Relaxed surfaces of CsScZnS3 (Cmcm)

Miller indices refer to the conventional cell with roughly a = 3.8 Å, b = 15.2 Å, c = 10.0 Å. A slab's termination, or an adsorbate's site, needn't be the most stable one. Unless it was free, the lattice is the bulk crystal's, which may come from another functional.

A (130) slab (8 Cs, 24 S, 8 Sc and 8 Zn atoms), relaxed in r2SCAN+rVV10:
48
Lattice="9.5644 0 0 0 10.0713 0 0 0 27.9026" pbc="T T F"
Cs 0.942 7.554 8.553
Zn 6.656 7.554 8.626
S 7.417 5.509 8.816
S 7.417 9.598 8.816
S 4.367 7.554 8.969
Cs 9.159 2.518 9.615
Sc 5.112 0.014 9.672
S 5.564 2.518 9.674
Sc 5.112 5.022 9.672
S 2.557 0.459 9.871
S 2.557 4.577 9.871
Zn 3.364 2.518 10.445
Zn 4.288 7.554 11.318
Cs 8.189 7.554 11.829
S 2.043 7.554 11.965
S 5.203 5.577 12.078
S 5.203 9.53 12.078
Sc 2.632 0.02 12.432
Sc 2.632 5.015 12.432
S 0.161 0.515 12.906
S 3.284 2.518 12.86
Cs 6.804 2.518 12.936
S 0.161 4.521 12.906
Zn 1.034 2.518 13.566
Zn 1.992 7.554 14.337
S 2.865 5.55 14.997
Cs 5.786 7.554 14.967
S 9.306 7.554 15.043
S 2.865 9.557 14.997
Sc 0.394 5.056 15.471
Sc 0.394 10.051 15.471
S 7.387 0.541 15.824
S 7.387 4.494 15.824
S 0.983 2.518 15.938
Cs 4.401 2.518 16.074
Zn 8.302 2.518 16.585
Zn 9.226 7.554 17.457
S 0.469 5.494 18.032
S 0.469 9.613 18.032
Sc 7.478 5.05 18.231
S 7.027 7.554 18.229
Sc 7.478 10.057 18.231
Cs 3.432 7.554 18.288
S 8.224 2.518 18.934
S 5.174 0.473 19.087
S 5.174 4.562 19.087
Zn 5.934 2.518 19.277
Cs 2.084 2.518 19.35

A (011) slab (6 Cs, 18 S, 6 Sc and 6 Zn atoms), relaxed in r2SCAN+rVV10:
36
Lattice="3.8299 0 0 0 18.312 0 0 0 29.6614" pbc="T T F"
Zn 0 4.53 8.468
S 1.915 5.651 8.77
S 0 2.449 9.286
S 1.915 11.166 10.123
Cs 0 8.099 10.519
Sc 1.915 3.578 10.618
Sc 0 12.863 10.81
Cs 0 17.367 10.763
S 1.915 14.494 10.935
S 0 4.758 11.973
S 1.915 1.555 12.3
Zn 1.915 10.909 12.377
Zn 0 2.734 13.04
S 0 12.065 13.218
S 1.915 8.89 13.447
S 0 17.458 14.338
Cs 1.915 14.492 14.737
Sc 1.915 0.847 14.831
Sc 0 10.003 14.831
Cs 1.915 5.515 14.924
S 0 2.549 15.324
S 1.915 11.117 16.214
S 0 7.942 16.443
Zn 0 17.273 16.622
Zn 1.915 9.098 17.284
S 1.915 0.14 17.361
S 0 15.249 17.689
S 1.915 5.512 18.726
Cs 0 2.64 18.899
Sc 0 7.143 18.851
Sc 1.915 16.429 19.043
Cs 0 11.908 19.142
S 1.915 8.841 19.538
S 0 17.558 20.376
S 1.915 14.356 20.891
Zn 0 15.477 21.193

A (132) slab (8 Cs, 24 S, 8 Sc and 8 Zn atoms), relaxed in r2SCAN+rVV10:
48
Lattice="9.5644 0 0 4.6008 11.7871 0 0 0 28.0595" pbc="T T F"
S 9.408 10.023 8.243
Cs 1.965 0.364 8.992
S 8.04 0.298 9.179
Zn 10.45 11.614 9.462
S 9.768 3.35 9.85
S 4.927 1.886 10.206
Sc 7.479 2.341 10.277
Sc 9.205 8.878 10.286
Cs 3.303 5.089 10.45
Zn 8.894 5.17 10.631
S 6.854 8.855 10.922
S 6.647 5.083 10.99
S 9.799 6.881 11.736
S 10.123 10.496 11.858
Cs 13.625 10.505 11.982
Zn 7.853 10.185 12.538
Sc 4.935 1.111 12.654
S 7.497 1.776 12.707
Sc 7.187 6.986 12.699
S 2.446 0.471 12.915
Zn 6.614 3.873 13.008
Cs 10.513 3.653 13.459
S 4.721 7.158 13.45
S 4.36 3.557 13.571
S 7.868 8.881 14.489
S 7.507 5.28 14.609
Cs 11.279 8.785 14.6
S 5.181 0.18 15.145
Zn 5.613 8.565 15.052
Sc 5.041 5.452 15.36
S 4.731 10.662 15.353
Sc 7.292 11.327 15.406
Zn 4.375 2.253 15.521
Cs 8.167 1.933 16.078
S 2.104 1.942 16.201
S 2.428 5.556 16.323
S 5.374 3.582 17.137
S 5.58 7.354 17.07
Zn 3.334 7.268 17.428
Cs 8.925 7.349 17.609
Sc 3.023 3.56 17.773
Sc 4.749 10.097 17.782
S 7.301 10.552 17.853
S 12.024 9.088 18.21
Zn 1.777 0.824 18.598
S 9.151 0.353 18.881
Cs 5.662 0.287 19.068
S 2.82 2.415 19.817

A (010) slab (4 Cs, 12 S, 4 Sc and 4 Zn atoms), relaxed in r2SCAN+rVV10:
24
Lattice="3.8299 0 0 0 10.0713 0 0 0 31.3893" pbc="T T F"
Cs 0 2.518 8.563
S 0 5.476 10.159
S 0 9.631 10.159
Zn 0 7.554 11.078
S 1.915 2.518 11.178
Sc 1.915 5.067 11.876
Sc 1.915 10.04 11.876
Zn 0 2.518 12.584
S 1.915 7.554 12.552
S 0 0.491 13.602
S 0 4.545 13.602
Cs 0 7.554 15.494
Cs 1.915 2.518 15.895
S 1.915 5.526 17.787
S 1.915 9.581 17.787
S 0 2.518 18.838
Zn 1.915 7.554 18.806
Sc 0 0.031 19.513
Sc 0 5.005 19.513
S 0 7.554 20.212
Zn 1.915 2.518 20.311
S 1.915 0.441 21.23
S 1.915 4.595 21.23
Cs 1.915 7.554 22.826

A (133) slab (10 Cs, 30 S, 10 Sc and 10 Zn atoms), relaxed in r2SCAN+rVV10 with the first 25 atoms held:
60
Lattice="9.5644 0 0 -2.6631 13.6315 0 0 0 29.452" pbc="T T F"
Zn -0.667 4.305 12.636
S 2.925 11.049 12.715
Sc 0 7.441 12.934
Cs 6.394 10.906 12.871
Cs 3.171 3.976 12.997
S 6.639 3.833 13.153
Zn 0.667 10.577 13.231
S 7.055 7.475 13.655
S 7.473 0.314 14.032
S -0.209 12.504 14.097
Sc 2.3 13.225 14.065
S 0.209 5.344 14.475
Zn 6.597 2.241 14.898
S 0.625 8.985 14.977
Cs 4.093 8.843 15.133
Sc 7.264 5.377 15.196
Cs 0.87 1.912 15.259
S 4.339 1.77 15.415
Zn -1.633 8.514 15.493
S 4.755 5.411 15.917
Sc 0 11.161 16.327
S 2.509 11.882 16.294
S 7.055 10.441 16.36
S 7.473 3.28 16.737
Zn 4.296 0.178 17.161
S 0.73 1.634 8.106
Cs 4.241 1.627 8.232
Zn 8.382 1.019 8.994
S 2.08 11.411 9.1
S 2.556 4.437 9.379
S 7.226 2.93 9.541
Sc 0.239 3.472 9.677
Cs 5.661 5.994 10.521
Zn 1.691 6.075 10.51
S 5.281 13.049 10.475
Cs -0.805 13.034 10.569
S -0.552 5.866 10.843
Sc 1.997 9.765 10.816
Zn 3.037 12.616 10.769
S -0.341 9.559 11.422
S 4.787 0.878 11.757
Sc 7.259 1.589 11.809
S 0.269 2.332 11.88
S 2.608 7.554 11.886
S 7.914 6.908 17.207
Sc 4.936 3.218 17.377
Zn 5.65 6.757 17.495
S -0.596 13.401 17.65
Cs 5.501 13.353 17.561
Cs 1.719 6.657 17.906
S 2.815 3.459 18.568
Sc 7.14 9.403 18.599
S 0.115 9.948 18.598
S 4.829 8.333 18.731
S 5.399 1.172 18.891
Sc 3.018 1.17 19.519
Zn -0.831 11.836 19.741
S 6.556 11.233 19.996
Cs 3.024 11.179 20.221
S 0.208 13.169 21.235

A (133) slab (16 Cs, 48 S, 16 Sc and 16 Zn atoms), relaxed in r2SCAN+rVV10 with the first 25 atoms held:
96
Lattice="9.5644 0 0 -2.6631 13.6315 0 0 0 36.239" pbc="T T F"
S 4.755 5.411 15.917
Sc 0 11.161 16.327
S 2.509 11.882 16.294
S 7.055 10.441 16.36
S 7.473 3.28 16.737
Zn 4.296 0.178 17.161
S 7.888 6.922 17.239
Cs 1.793 6.779 17.395
Sc 4.964 3.314 17.458
Cs 5.471 13.48 17.521
S -0.625 13.338 17.677
Zn 5.631 6.45 17.756
S 2.454 3.348 18.179
S 4.755 8.377 18.622
Sc 7.264 9.098 18.589
S 0.209 9.819 18.557
S 5.172 1.217 19
Zn -0.667 11.746 19.423
S 5.588 4.858 19.502
Sc 2.663 1.251 19.721
Cs -0.507 4.716 19.658
Cs 3.171 11.417 19.784
S 6.639 11.274 19.94
Zn 3.33 4.387 20.018
S 0.154 1.284 20.442
S 0.715 1.603 8.111
Cs 4.229 1.589 8.24
Zn 8.37 0.986 8.998
S 2.014 11.413 9.1
S 2.555 4.401 9.41
S 7.224 2.899 9.552
Sc 0.243 3.434 9.694
Cs 5.633 6.02 10.477
Zn 1.672 6.05 10.516
S 5.254 13.016 10.481
Cs -0.833 13.017 10.58
S -0.579 5.828 10.82
Sc 1.894 9.771 10.83
Zn 2.998 12.595 10.769
S -0.438 9.585 11.47
S 4.781 0.879 11.76
Sc 7.257 1.557 11.799
S 0.281 2.298 11.907
S 2.553 7.564 11.868
Zn -0.662 4.268 12.621
S 2.841 11.048 12.697
Sc -0.089 7.411 12.914
Cs 3.259 3.971 13.017
Cs 6.347 11.036 13.03
S 6.663 3.828 13.12
Zn 0.559 10.599 13.309
S 7.033 7.466 13.629
S 7.455 0.308 14.054
S -0.231 12.552 14.112
Sc 2.279 13.259 14.078
S 0.232 5.378 14.416
Zn 6.599 2.258 14.891
S 0.61 8.945 14.938
Sc 7.249 5.368 15.225
Cs 4.08 8.848 15.182
S 4.34 1.769 15.388
Cs 0.884 1.963 15.361
Zn -1.654 8.504 15.5
S 2.472 6.327 20.847
Sc 4.96 7.006 20.85
S 7.491 7.762 20.779
S 0.228 12.797 21.239
Zn 6.647 9.689 21.682
S 3.291 2.781 21.757
Cs 6.68 2.638 21.954
S 4.355 9.203 22.132
Sc -2.267 12.844 22.075
Cs 0.9 9.465 22.187
Zn 1.043 2.332 22.288
S 4.766 12.838 22.797
S 0.148 4.337 22.974
S 5.208 5.637 23.014
Sc 2.677 4.982 23.175
S -2.086 10.733 23.534
Zn 4.389 7.553 23.862
S 1.001 0.774 24.039
Sc 4.935 10.62 24.136
Zn 8.3 0.598 24.328
Cs -1.366 7.184 24.255
S 2.127 7.203 24.407
Cs 4.375 0.444 24.67
Sc 0.175 3.312 25.266
S 2.819 10.857 25.343
S 2.728 3.757 25.387
S 7.456 2.226 25.477
S 5.442 8.565 25.623
Sc 3.073 8.575 26.273
Zn 1.815 5.663 26.523
S -0.378 5.116 26.711
Cs 5.687 5.001 26.99
S 2.881 6.969 28.012

A (152) slab (10 Cs, 30 S, 10 Sc and 10 Zn atoms), relaxed in r2SCAN+rVV10:
60
Lattice="12.2536 0 0 5.9852 11.1481 0 0 0 29.138" pbc="T T F"
Cs 1.327 0.414 8.34
S 9.784 9.2 8.346
Zn 10.673 10.832 9.663
S 12.906 11.067 9.769
S 3.883 1.889 9.923
Sc 8.942 8.351 10.383
S 6.534 8.704 10.388
Sc 6.381 2.143 10.497
S 8.825 2.88 10.453
S 5.717 4.995 10.748
Cs 16.063 10.828 10.695
Zn 7.969 4.825 10.903
Cs 11.933 4.501 11.734
S 9.695 10.058 11.954
S 0.728 1.107 12.055
S 8.893 6.496 12.074
Zn 7.312 10.07 12.088
Sc 3.291 1.479 12.379
Sc 6.142 6.994 12.355
S 15.929 7.578 12.522
Zn 5.159 4.042 12.808
Cs 13.062 9.626 12.843
S 5.843 1.839 12.914
S 2.818 4.008 12.912
Cs 8.832 3.451 14.11
S 6.721 9.024 14.081
S 9.992 0.057 14.231
Zn 16.618 9.009 14.173
S 5.856 5.518 14.444
Sc 0.283 0.45 14.569
Sc 3.276 6.024 14.569
S 12.949 6.53 14.694
S 2.828 0.843 14.907
Zn 2.187 3.039 14.965
Cs 9.973 8.597 15.028
S 12.084 3.024 15.057
S 15.987 8.04 16.226
S 12.962 10.21 16.224
Cs 5.743 2.423 16.295
Zn 13.646 8.006 16.329
S 2.876 4.47 16.616
Sc 12.663 5.054 16.783
Sc 15.514 10.569 16.759
Zn 11.493 1.978 17.05
S 9.912 5.552 17.064
S 18.077 10.941 17.083
S 9.11 1.99 17.184
Cs 6.872 7.547 17.404
Zn 10.836 7.223 18.235
Cs 2.742 1.22 18.443
S 13.088 7.053 18.39
Sc 12.424 9.905 18.641
S 12.272 3.344 18.749
S 9.98 9.168 18.685
Sc 9.863 3.697 18.755
S 14.922 10.159 19.215
S 5.899 0.982 19.369
Zn 8.133 1.216 19.475
Cs 11.492 0.486 20.798
S 9.021 2.848 20.792

A (110) slab (6 Cs, 18 S, 6 Sc and 6 Zn atoms), relaxed in r2SCAN+rVV10:
36
Lattice="7.883 0 0 0 10.0713 0 0 0 27.2321" pbc="T T F"
S 1.07 5.466 8.422
S 1.07 9.641 8.422
Cs 2.949 2.518 8.526
Zn 0.414 7.554 8.498
S 6.304 7.554 9.763
S 7.617 2.518 9.941
Sc 7.216 5.04 10.118
Sc 7.216 10.067 10.118
Cs 3.077 7.554 10.719
S 4.922 0.487 11.285
S 4.922 4.549 11.285
Zn 5.942 2.518 11.552
Zn 7.102 7.554 11.962
S 0.349 5.574 12.319
S 0.349 9.533 12.319
Cs 2.173 2.518 12.506
S 5.278 7.554 13.438
Sc 6.022 0 13.616
Sc 6.022 5.036 13.616
S 6.767 2.518 13.794
Cs 1.989 7.554 14.726
S 3.813 0.538 14.913
S 3.813 4.497 14.913
Zn 4.942 2.518 15.27
Zn 6.103 7.554 15.68
S 7.122 5.522 15.947
S 7.122 9.585 15.947
Cs 1.085 2.518 16.513
Sc 4.828 0.005 17.114
Sc 4.828 5.031 17.114
S 4.428 7.554 17.291
S 5.74 2.518 17.469
Zn 3.748 2.518 18.734
Cs 1.212 7.554 18.706
S 3.091 0.43 18.81
S 3.091 4.605 18.81

A (112) slab (8 Cs, 24 S, 8 Sc and 8 Zn atoms), relaxed in r2SCAN+rVV10:
48
Lattice="7.883 0 0 1.8607 12.5157 0 0 0 28.6438" pbc="T T F"
S 6.172 3.915 8.08
S 5.972 7.518 8.242
Cs 2.825 3.38 8.619
S 0.174 0.592 9.031
Zn 7.062 2.573 9.643
Sc 6.552 5.615 9.703
Zn 6.611 8.83 9.819
Cs 3.087 8.881 10.066
Sc 8.086 12.233 10.266
S 6.006 10.851 10.556
S 5.269 1.739 11.221
S 8.075 4.083 11.191
S 4.698 5.408 11.354
S 7.779 7.782 11.503
Cs 1.989 1.149 12.058
S 9.16 11.201 12.203
Zn 5.906 6.888 12.639
Sc 6.085 3.682 12.79
Sc 7.005 9.864 12.857
Zn 6.125 0.492 13.09
Cs 2.138 6.257 13.433
S 4.85 8.696 13.594
S 6.184 12.066 14.208
S 3.907 3.199 14.255
S 7.207 1.982 14.389
S 6.791 5.63 14.435
S 8.125 9 15.05
Cs 2.954 11.439 15.211
Zn 4.989 4.688 15.554
Sc 5.969 7.832 15.786
Sc 5.029 1.498 15.853
Zn 7.069 10.808 16.005
S 3.814 6.496 16.441
Cs 1.242 4.031 16.586
S 5.196 9.915 17.141
S 8.277 12.288 17.289
S 5.845 3.441 17.423
S 3.039 1.098 17.453
S 6.968 6.845 18.087
Sc 4.889 5.464 18.377
Cs 2.005 8.815 18.577
Zn 6.364 8.866 18.825
Sc 6.423 12.081 18.941
Zn 4.052 2.608 19.001
S 3.057 4.588 19.613
Cs 0.406 1.801 20.025
S 7.003 10.179 20.401
S 4.942 1.266 20.564
